Relaxed structures: P6/mmm YbSi2(11-20) on P-3m1 MgI2(0001)

1 cell of YbSi2(11-20) on 2 of MgI2(0001), with [0001] along [11-20]; the film is strained by +4.0% and −0.9% in the plane and −2.9% along its normal. The learned potential PET-MAD placed the film on the substrate, for up to three pairs of terminations. DFT then relaxed up to 6 Å on each side of the interface, with the rest of the substrate held and the rest of the film rigid, and the same atoms of each slab alone.

The interface (12 I, 6 Mg, 12 Si and 6 Yb atoms), relaxed in r2SCAN+rVV10:
36
Lattice="4.1553 0 0 0 7.1972 0 0 0 44.8" pbc="T T F"
I 2.075 1.196 7.176
I 4.152 4.794 7.176
Mg 2.073 3.593 8.83
Mg 4.15 7.192 8.83
I 4.151 2.395 10.49
I 2.073 5.993 10.49
I 2.078 1.2 14.011
I 0 4.798 14.011
Mg 0 0 15.676
Mg 2.078 3.599 15.676
I 0 2.399 17.342
I 2.078 5.998 17.342
I 4.155 4.761 20.815
I 2.077 1.221 20.861
Mg 2.077 3.616 22.516
Mg 4.155 7.158 22.49
I 2.078 5.989 24.109
I 4.154 2.385 24.239
Si 2.064 0.037 27.559
Yb 4.142 2.399 27.631
Si 2.064 4.759 27.561
Yb 4.142 5.993 29.54
Si 2.065 1.189 29.569
Si 2.064 3.602 29.569
Yb 4.142 2.392 31.598
Si 2.064 4.815 31.561
Si 2.062 7.162 31.557
Si 2.069 1.185 33.509
Si 2.063 3.592 33.512
Yb 4.141 5.991 33.51
Si 2.064 0.007 35.536
Yb 4.141 2.395 35.535
Si 2.059 4.785 35.532
Si 2.061 1.195 37.564
Si 2.064 3.603 37.559
Yb 4.142 5.995 37.558

The strained slab of P6/mmm YbSi2(11-20) alone (12 Si and 6 Yb atoms), relaxed in r2SCAN+rVV10:
18
Lattice="4.1553 0 0 0 7.1972 0 0 0 24" pbc="T T F"
Si 2.061 0.023 7.018
Si 2.061 4.753 7.018
Yb 4.139 2.387 7.161
Si 2.062 1.175 9.041
Si 2.061 3.597 9.04
Yb 4.138 5.984 9.021
Si 2.061 4.806 11.037
Si 2.059 7.153 11.033
Yb 4.139 2.382 11.075
Si 2.066 1.175 12.986
Si 2.059 3.582 12.988
Yb 4.138 5.981 12.986
Yb 4.138 2.385 15.011
Si 2.056 4.775 15.008
Si 2.061 7.194 15.012
Si 2.058 1.185 17.04
Si 2.061 3.593 17.035
Yb 4.139 5.985 17.035
